Relaxed point defects in NbV2C2 (R-3m)

Each is one defect in a periodic cell, named by the atoms that it adds and removes. Nearby atoms may have rearranged, and its site needn't be the most stable one. Unless it was free, the lattice is the bulk crystal's, which may come from another functional.

One interstitial Cl atom (C26ClNb13V26, net moment 0.9 μB), relaxed in r2SCAN with the lattice free:
66
Lattice="-4.5639 -4.3916 7.0711 -6.0851 1.7566 -7.0711 1.5213 -6.1482 -7.0711" pbc="T T T"
C -6.06 -5.286 -10.154
V -4.402 -4.324 -9.504
C -6.06 -5.286 -8.637
C -3.009 -5.276 -8.514
C -4.523 -2.622 -8.493
Nb -1.588 -6.118 -7.217
Nb -7.578 -6.154 -7.114
Nb -4.55 -6.166 -7.114
Nb -6.054 -3.537 -7.114
Nb -3.009 -3.516 -7.087
Nb -4.542 -0.892 -7.102
C -9.088 -7.033 -5.715
C -6.068 -7.034 -5.728
C -3.033 -7.034 -5.715
C -7.571 -4.405 -5.728
C -4.542 -4.418 -5.728
C -1.504 -4.414 -5.701
C -6.06 -1.79 -5.715
C -3.015 -1.774 -5.713
C -4.541 0.872 -5.701
Cl 0.025 -7.042 -5.588
V -7.581 -7.909 -4.718
V -4.574 -7.928 -4.707
V -9.091 -5.252 -4.707
V -6.06 -5.286 -4.716
V -3.028 -5.291 -4.718
V -7.572 -2.657 -4.718
V -4.516 -2.678 -4.707
V -1.497 -2.63 -4.699
V -3 -0.026 -4.699
V -1.782 -8.069 -4.495
V 0.039 -4.964 -4.495
V -5.789 -0.189 -4.495
V -6.029 -8.781 -2.453
V -9.103 -3.566 -2.453
V -3.05 -3.511 -2.453
V -3.046 -8.803 -2.449
V -4.558 -6.165 -2.441
V -7.573 -6.147 -2.441
V -1.638 -6.087 -2.433
V -6.05 -3.545 -2.441
V 0.035 -3.503 -2.449
V -7.578 -1.055 -2.433
V -4.522 -0.916 -2.449
V -1.496 -0.894 -2.441
C -4.556 -9.683 -1.419
C -6.06 -7.038 -1.43
C -3.05 -7.043 -1.422
C -7.578 -4.41 -1.43
C -4.543 -4.409 -1.43
C -1.509 -4.405 -1.443
C -9.099 -1.785 -1.443
C -6.044 -1.801 -1.422
C -3.005 -1.784 -1.419
C 0.028 -1.755 -1.419
Nb -1.49 -2.753 -0.146
Nb -10.539 -2.594 -0.146
Nb -4.539 -7.925 -0.031
Nb -6.06 -5.286 -0.034
Nb -3.034 -5.285 -0.016
Nb -7.574 -2.665 -0.016
Nb -4.536 -2.649 -0.031
C -4.539 -6.161 1.358
C -6.063 -3.53 1.358
C -3.008 -3.532 1.37
V -4.557 -4.418 2.372
